Relaxed structures: P63/mmc Mg(0001) on P63/mmc Os(0001)

3 cells of Mg(0001) on 4 of Os(0001), with [01-10] along [11-20]; the film is strained by +0.3% and +0.3% in the plane and +0.0% along its normal. The learned potential PET-MAD placed the film on the substrate, for up to three pairs of terminations. DFT then relaxed up to 6 Å on each side of the interface, with the rest of the substrate held and the rest of the film rigid, and the same atoms of each slab alone.

The interface (Mg15Os24), relaxed in r2SCAN+rVV10:
39
Lattice="5.4569 0 0 -2.7285 4.7258 0 0 0 38.4" pbc="T T F"
Os 0.003 1.578 7.507
Os 2.732 1.578 7.507
Os -1.361 3.941 7.507
Os 1.368 3.941 7.507
Os 1.367 0.789 9.594
Os 4.096 0.789 9.594
Os 0.003 3.152 9.594
Os 2.731 3.152 9.594
Os 0.001 1.576 11.774
Os 2.729 1.576 11.774
Os -1.364 3.938 11.774
Os 1.365 3.938 11.774
Os 1.34 0.807 13.96
Os 4.069 0.796 13.96
Os -0.023 3.162 13.963
Os 2.711 3.165 13.961
Os -0.027 1.579 16.097
Os 2.717 1.588 16.099
Os 1.354 3.936 16.093
Os -1.371 3.962 16.094
Os 4.032 0.743 18.182
Os 1.335 0.859 18.185
Os -0.017 3.155 18.223
Os 2.766 3.167 18.18
Mg -0.858 1.656 20.577
Mg 1.692 3.134 20.582
Mg -0.879 4.613 20.58
Mg 5.447 0 23.146
Mg 2.725 1.573 23.146
Mg -0.008 3.146 23.191
Mg 1.813 0 25.727
Mg 4.541 1.576 25.727
Mg 1.813 3.151 25.727
Mg 2.722 1.572 28.321
Mg -0.006 3.148 28.321
Mg 2.722 4.723 28.321
Mg 1.813 0 30.934
Mg 4.542 1.576 30.934
Mg 1.813 3.151 30.934

The strained slab of P63/mmc Mg(0001) alone (Mg15), relaxed in r2SCAN+rVV10:
15
Lattice="5.4569 0 0 -2.7285 4.7258 0 0 0 24" pbc="T T F"
Mg 4.552 1.565 6.797
Mg 1.822 3.139 6.797
Mg -0.906 4.715 6.797
Mg 2.727 1.561 9.409
Mg -0.002 3.137 9.408
Mg 2.727 4.712 9.407
Mg 4.55 1.564 11.996
Mg 1.821 3.139 11.996
Mg -0.907 4.715 11.996
Mg 2.731 1.56 14.59
Mg 0.003 3.136 14.59
Mg 2.731 4.711 14.59
Mg 4.55 1.564 17.203
Mg 1.822 3.139 17.203
Mg -0.907 4.715 17.203
